Computed properties of Ra2YAsO6 (Fm-3m)

Ra2YAsO6 was built from Ra2LaBiO6 (C2/m; itself a constructed crystal) by replacing La by Y, then replacing Bi by As.

Method
We optimised the atoms and lattice with plane-wave PBEsol in our DFT code, keeping the symmetry. We then ran the hybrid HSE06 (VASP) on the result. For comparison we relaxed it with the machine-learned potential PET-MAD-S 1.6 and r2SCAN (our DFT code).

Computing times, on virtual CPUs of a shared AMD EPYC server
Method | k-points | One run
PBEsol (our DFT code) | 6×6×6 | 81 s on 1 CPU
r2SCAN (our DFT code) | 6×6×6 | 37 s on 1 CPU
DSH (our DFT code) | 3×3×3 | 95 s on 1 CPU
HSE06 (VASP) | 3×3×3 | not given
HSE06+BSE (VASP) | 5×5×5 | not given
PET-MAD-S 1.6 | n/a | under 1 s on 1 CPU
One run is the wall time to compute the 10-atom cell from scratch, at fixed geometry with those k-points, plus any analysis of its bands, orbitals and charges, which differs between methods. One run of DSH (our DFT code) leaves out the run for its permittivity. Semilocal runs correct the energies, forces and stresses of HSE06 (VASP) for a coarse k-mesh, and a single run's time leaves them out. The time of a method with +BSE in its name includes its semilocal bands and screening, but not the run whose gap it borrows.

Spin-orbit coupling is left out of the properties listed below, though the crystal holds Ra. The HSE06 k-mesh is coarse, which can put its gap about 0.05 eV off.

Properties
Property | PBEsol | HSE06 | PET-MAD-S 1.6 | r2SCAN
Band gap (eV) | 3.24 | 5.05 | n/a | 3.89
Formation energy (eV/atom) | −2.602 | n/a | n/a | −2.743
Volume per atom (Å³) | 14.08 | n/a | 14.42 | 14.30
Mean static permittivity | 20.3 | n/a | n/a | 19.4
Bulk modulus (GPa) | 146 | n/a | 125 | 147
Mean electronic permittivity | 4.64 | n/a | n/a | 4.23
Shear modulus (GPa) | 87 | n/a | 93 | 89

In PBEsol the gap is direct; the valence edge is mainly O p. The hybrid DSH in our DFT code disagrees on the band gap, giving 6.51 eV. Excitons were added by the Bethe-Salpeter equation (HSE06+BSE, in VASP), on r2SCAN bands moved rigidly to the gap of HSE06. In tests, such excitons' binding energies lay 10 to 90% above those of published calculations. The ions are held still. In a polar crystal their screening weakens the real binding, at times severalfold if it is well under 1 eV. The equation's k-mesh and limited bands can put its refractive index 5% off, or 10% near the absorption edge. HSE06's gap is often 1 to 3 eV too narrow in a wide-gap crystal, and about 1 eV in a thin film, which puts the excitons too low by as much, and an index up to 15% too high. In HSE06+BSE, the lowest direct exciton's binding energy is 0.78 eV and the mean refractive index at 589 nm is 2.10. The binding energy counts from the smallest direct gap, and that exciton is dark or weak.

Stability
At 0 K, PBEsol finds no imaginary vibration at the zone centre.

Structure
The crystal is cubic (Fm-3m). Its primitive cell in extended XYZ format, in Å:
10
Lattice="5.057 -2.9197 0.0121 5.057 2.9197 0.0121 -3.3827 0 4.7597" pbc="T T T"
O 1.832 0 1.301
O 4.9 0 3.482
O 4.137 -1.331 1.307
O 2.595 1.331 3.477
O 2.595 -1.331 3.477
O 4.137 1.331 1.307
Y 0 0 0
As 3.366 0 2.392
Ra -0.009 0 3.576
Ra 6.74 0 1.208

Y has 6 O at 2.25 Å; As has 6 O at 1.88 Å.